Relaxed structures: I4/mmm Bi2O2Se(112) on P63/mmc BN(0001)

2 cells of Bi2O2Se(112) on 14 of BN(0001), with [11-1] along [5-4-10]; the film is strained by +4.4% and −1.2% in the plane and −0.9% along its normal. The learned potential PET-MAD placed the film on the substrate, for up to three pairs of terminations. DFT then relaxed up to 6 Å on each side of the interface, with the rest of the substrate held and the rest of the film rigid, and the same atoms of each slab alone.

The interface (84 B, 36 Bi, 84 N, 36 O and 18 Se atoms), relaxed in r2SCAN+rVV10:
258
Lattice="-1.2511 6.5011 0 -11.2603 -2.1671 0 0 0 53.76" pbc="T T F"
N -9.993 -1.444 6.87
B -11.244 -0.722 6.871
B -8.741 -0.722 6.871
B -6.239 -0.722 6.871
N -11.244 0.723 6.87
N -8.742 0.723 6.87
N -6.239 0.723 6.87
N -3.737 0.723 6.87
N -1.235 0.723 6.87
B -9.992 1.445 6.871
B -7.49 1.445 6.871
B -4.988 1.445 6.871
B -2.486 1.445 6.871
N -9.993 2.89 6.87
N -7.49 2.89 6.87
N -4.988 2.89 6.87
N -2.486 2.89 6.87
B -11.244 3.612 6.871
B -8.741 3.612 6.871
B -6.239 3.612 6.871
B -3.737 3.612 6.871
B -1.234 3.612 6.871
N -8.742 5.057 6.87
N -6.239 5.057 6.87
N -3.737 5.057 6.87
N -1.235 5.057 6.87
B -4.988 5.779 6.871
B -2.486 5.779 6.871
B -10.019 -1.454 10.194
N -11.27 -0.732 10.194
N -8.768 -0.731 10.194
N -6.266 -0.732 10.194
B -11.27 0.713 10.194
B -8.768 0.713 10.194
B -6.265 0.713 10.194
B -3.763 0.713 10.194
B -1.261 0.713 10.194
N -10.019 1.436 10.194
N -7.517 1.436 10.194
N -5.014 1.436 10.194
N -2.512 1.436 10.194
B -10.019 2.88 10.194
B -7.516 2.88 10.194
B -5.014 2.88 10.194
B -2.512 2.88 10.194
N -11.27 3.603 10.194
N -8.768 3.603 10.194
N -6.266 3.603 10.194
N -3.763 3.603 10.194
N -1.261 3.603 10.194
B -8.768 5.047 10.194
B -6.265 5.047 10.194
B -3.763 5.047 10.194
B -1.261 5.047 10.194
N -5.014 5.77 10.194
N -2.512 5.77 10.194
N -10.009 -1.445 13.562
N -7.507 -1.445 13.562
B -11.26 -0.722 13.562
B -8.758 -0.722 13.562
B -6.256 -0.722 13.562
B -3.753 -0.722 13.562
N -11.26 0.722 13.562
N -8.758 0.722 13.562
N -6.256 0.722 13.562
N -3.753 0.722 13.562
N -1.251 0.722 13.562
B -10.009 1.445 13.562
B -7.507 1.445 13.562
B -5.005 1.445 13.562
B -2.502 1.445 13.562
N -10.009 2.889 13.562
N -7.507 2.889 13.562
N -5.005 2.889 13.562
N -2.502 2.889 13.562
B -11.26 3.612 13.562
B -8.758 3.612 13.562
B -6.256 3.612 13.562
B -3.753 3.612 13.562
B -1.251 3.612 13.562
N -6.256 5.056 13.562
N -3.753 5.056 13.562
N -1.251 5.056 13.562
B -2.502 5.779 13.562
B -10.009 -1.445 16.798
B -7.507 -1.445 16.798
N -11.26 -0.722 16.798
N -8.758 -0.722 16.798
N -6.256 -0.722 16.798
N -3.753 -0.722 16.798
B -11.26 0.722 16.798
B -8.758 0.722 16.798
B -6.256 0.722 16.798
B -3.753 0.722 16.798
B -1.251 0.722 16.798
N -10.009 1.445 16.798
N -7.507 1.445 16.798
N -5.005 1.445 16.798
N -2.502 1.445 16.798
B -10.009 2.889 16.798
B -7.507 2.889 16.798
B -5.005 2.889 16.798
B -2.502 2.889 16.798
N -11.26 3.612 16.798
N -8.758 3.612 16.798
N -6.256 3.612 16.798
N -3.753 3.612 16.798
N -1.251 3.612 16.798
B -6.256 5.056 16.798
B -3.753 5.056 16.798
B -1.251 5.056 16.798
N -2.502 5.779 16.798
N -10.002 -1.44 20.129
N -7.5 -1.441 20.138
B -11.253 -0.718 20.131
B -8.751 -0.718 20.133
B -6.249 -0.718 20.139
B -3.747 -0.718 20.139
N -11.253 0.727 20.13
N -8.751 0.727 20.135
N -6.248 0.727 20.14
N -3.746 0.726 20.139
N -1.244 0.727 20.133
B -10.002 1.45 20.132
B -7.5 1.449 20.139
B -4.997 1.449 20.141
B -2.495 1.45 20.136
N -10.002 2.894 20.13
N -7.499 2.894 20.139
N -4.997 2.894 20.14
N -2.495 2.894 20.136
B -11.253 3.616 20.131
B -8.75 3.615 20.135
B -6.248 3.617 20.14
B -3.746 3.616 20.137
B -1.243 3.616 20.132
N -6.249 5.061 20.139
N -3.746 5.061 20.137
N -1.244 5.061 20.129
B -2.495 5.783 20.133
B -10.003 -1.436 23.418
B -7.497 -1.435 23.421
N -11.251 -0.711 23.425
N -8.749 -0.711 23.441
B -1.237 0.738 23.42
N -10.002 1.457 23.448
B -10.005 2.9 23.427
N -11.251 3.624 23.379
N -8.749 3.622 23.435
N -6.246 3.622 23.443
B -3.747 5.066 23.441
B -1.237 5.067 23.428
N -2.493 5.79 23.422
N -6.247 -0.711 23.467
N -3.743 -0.71 23.454
B -11.251 0.734 23.462
B -8.753 0.737 23.46
B -6.245 0.737 23.484
B -3.749 0.735 23.467
N -7.5 1.456 23.48
N -4.996 1.456 23.472
N -2.491 1.455 23.47
B -7.494 2.9 23.453
B -4.997 2.899 23.479
B -2.492 2.903 23.474
N -3.744 3.623 23.479
N -1.242 3.624 23.465
B -6.245 5.064 23.47
Bi -7.613 -1.132 26.584
Bi -1.988 -0.043 26.586
O -9.243 0.282 26.839
O -6.619 0.784 26.838
O -3.619 1.368 26.844
O -0.995 1.871 26.842
Se -11.427 3.458 26.923
Se -5.79 4.539 26.929
Bi -8.237 2.14 27.543
Bi -2.614 3.228 27.546
Bi -10.655 -0.489 28.365
Bi -5.023 0.592 28.368
O -9.527 1.518 29.254
O -6.816 2.038 29.256
O -3.897 2.604 29.257
O -1.187 3.124 29.256
Se -8.796 4.989 29.279
Se -3.163 6.073 29.279
Bi -11.291 2.823 29.944
Bi -5.662 3.907 29.946
Bi -8.068 1.23 31.05
Bi -2.435 2.313 31.051
Se -10.565 -0.962 31.768
Se -4.935 0.121 31.768
O -9.784 2.558 31.768
O -6.968 3.101 31.768
O -4.154 3.642 31.768
O -1.338 4.185 31.768
Bi -8.696 4.482 32.505
Bi -3.066 5.565 32.505
Bi -11.082 1.728 33.516
Bi -5.452 2.811 33.516
Se -7.96 0.672 34.251
Se -2.33 1.756 34.251
O -9.993 3.652 34.252
O -7.179 4.192 34.252
O -4.363 4.735 34.252
O -1.549 5.276 34.252
Bi -10.47 -1.469 34.988
Bi -4.84 -0.385 34.988
Bi -8.478 3.362 35.999
Bi -2.848 4.445 35.999
Se -10.985 1.223 36.735
Se -5.355 2.306 36.735
O -10.205 4.743 36.735
O -7.388 5.286 36.735
O -4.575 5.826 36.735
O -1.758 6.37 36.735
Bi -7.865 0.165 37.471
Bi -2.235 1.249 37.471
Bi -11.503 3.912 38.483
Bi -5.873 4.996 38.483
O -9.162 -0.665 39.219
O -6.349 -0.124 39.218
O -3.532 0.419 39.219
O -0.719 0.959 39.218
Se -8.38 2.857 39.218
Se -2.75 3.94 39.218
Bi -10.891 0.716 39.955
Bi -5.26 1.799 39.955
Bi -7.647 -0.955 40.966
Bi -2.017 0.129 40.966
O -9.374 0.427 41.702
O -6.558 0.97 41.702
O -3.744 1.51 41.702
O -0.927 2.053 41.702
Se -11.406 3.408 41.701
Se -5.775 4.491 41.701
Bi -8.286 2.35 42.438
Bi -2.656 3.434 42.438
Bi -10.681 -0.364 43.5
Bi -5.051 0.719 43.5
O -9.533 1.496 44.196
O -6.811 2.022 44.199
O -3.902 2.58 44.196
O -1.181 3.105 44.199
Se -8.802 5.035 44.208
Se -3.171 6.118 44.208
Bi -11.326 2.973 45.091
Bi -5.695 4.057 45.091
Bi -8.104 1.4 45.911
Bi -2.474 2.483 45.911
Se -10.562 -1.027 46.545
Se -4.932 0.057 46.545
O -9.724 2.754 46.604
O -7.103 3.258 46.605
O -4.093 3.837 46.604
O -1.473 4.342 46.605
Bi -8.733 4.663 46.905
Bi -3.103 5.746 46.905

The strained slab of I4/mmm Bi2O2Se(112) alone (36 Bi, 36 O and 18 Se atoms), relaxed in r2SCAN+rVV10:
90
Lattice="-1.2511 6.5011 0 -11.2603 -2.1671 0 0 0 33.6" pbc="T T F"
Bi -7.596 -1.115 6.612
Bi -1.96 -0.031 6.612
O -9.224 0.282 6.918
O -6.605 0.786 6.916
O -3.591 1.364 6.917
O -0.975 1.871 6.916
Se -11.404 3.469 6.978
Se -5.773 4.551 6.978
Bi -8.224 2.143 7.623
Bi -2.595 3.226 7.623
Bi -10.631 -0.511 8.425
Bi -5 0.569 8.421
O -9.512 1.521 9.328
O -6.802 2.041 9.329
O -3.881 2.605 9.329
O -1.171 3.125 9.329
Se -8.777 4.991 9.304
Se -3.146 6.074 9.304
Bi -11.276 2.815 10.005
Bi -5.646 3.897 10.004
Bi -8.05 1.23 11.114
Bi -2.421 2.313 11.114
Se -10.549 -0.962 11.83
Se -4.919 0.122 11.83
O -9.768 2.558 11.831
O -6.952 3.102 11.831
O -4.138 3.642 11.831
O -1.322 4.185 11.831
Bi -8.68 4.482 12.567
Bi -3.05 5.566 12.567
Bi -11.067 1.728 13.579
Bi -5.437 2.812 13.579
Se -7.944 0.673 14.314
Se -2.314 1.756 14.314
O -9.977 3.652 14.315
O -7.164 4.193 14.314
O -4.347 4.736 14.315
O -1.533 5.276 14.314
Bi -10.454 -1.468 15.051
Bi -4.824 -0.385 15.051
Bi -8.462 3.362 16.062
Bi -2.832 4.446 16.062
Se -10.969 1.223 16.797
Se -5.339 2.307 16.797
O -10.189 4.743 16.798
O -7.372 5.286 16.798
O -4.559 5.827 16.798
O -1.742 6.37 16.798
Bi -7.85 0.166 17.534
Bi -2.219 1.249 17.534
Bi -11.487 3.913 18.545
Bi -5.857 4.996 18.545
O -9.147 -0.664 19.281
O -6.333 -0.124 19.281
O -3.516 0.419 19.281
O -0.703 0.96 19.281
Se -8.364 2.857 19.281
Se -2.734 3.941 19.281
Bi -10.875 0.716 20.017
Bi -5.245 1.8 20.017
Bi -7.631 -0.954 21.029
Bi -2.001 0.129 21.029
O -9.358 0.427 21.765
O -6.542 0.97 21.765
O -3.728 1.51 21.765
O -0.911 2.054 21.765
Se -11.39 3.408 21.764
Se -5.76 4.491 21.764
Bi -8.27 2.35 22.501
Bi -2.64 3.434 22.501
Bi -10.665 -0.364 23.563
Bi -5.035 0.72 23.563
O -9.517 1.497 24.259
O -6.795 2.022 24.262
O -3.887 2.58 24.259
O -1.165 3.105 24.262
Se -8.786 5.035 24.271
Se -3.156 6.118 24.271
Bi -11.31 2.974 25.153
Bi -5.68 4.057 25.153
Bi -8.089 1.4 25.974
Bi -2.458 2.484 25.974
Se -10.546 -1.026 26.608
Se -4.916 0.057 26.608
O -9.708 2.754 26.667
O -7.088 3.259 26.667
O -4.078 3.838 26.667
O -1.458 4.342 26.667
Bi -8.717 4.663 26.968
Bi -3.087 5.747 26.968
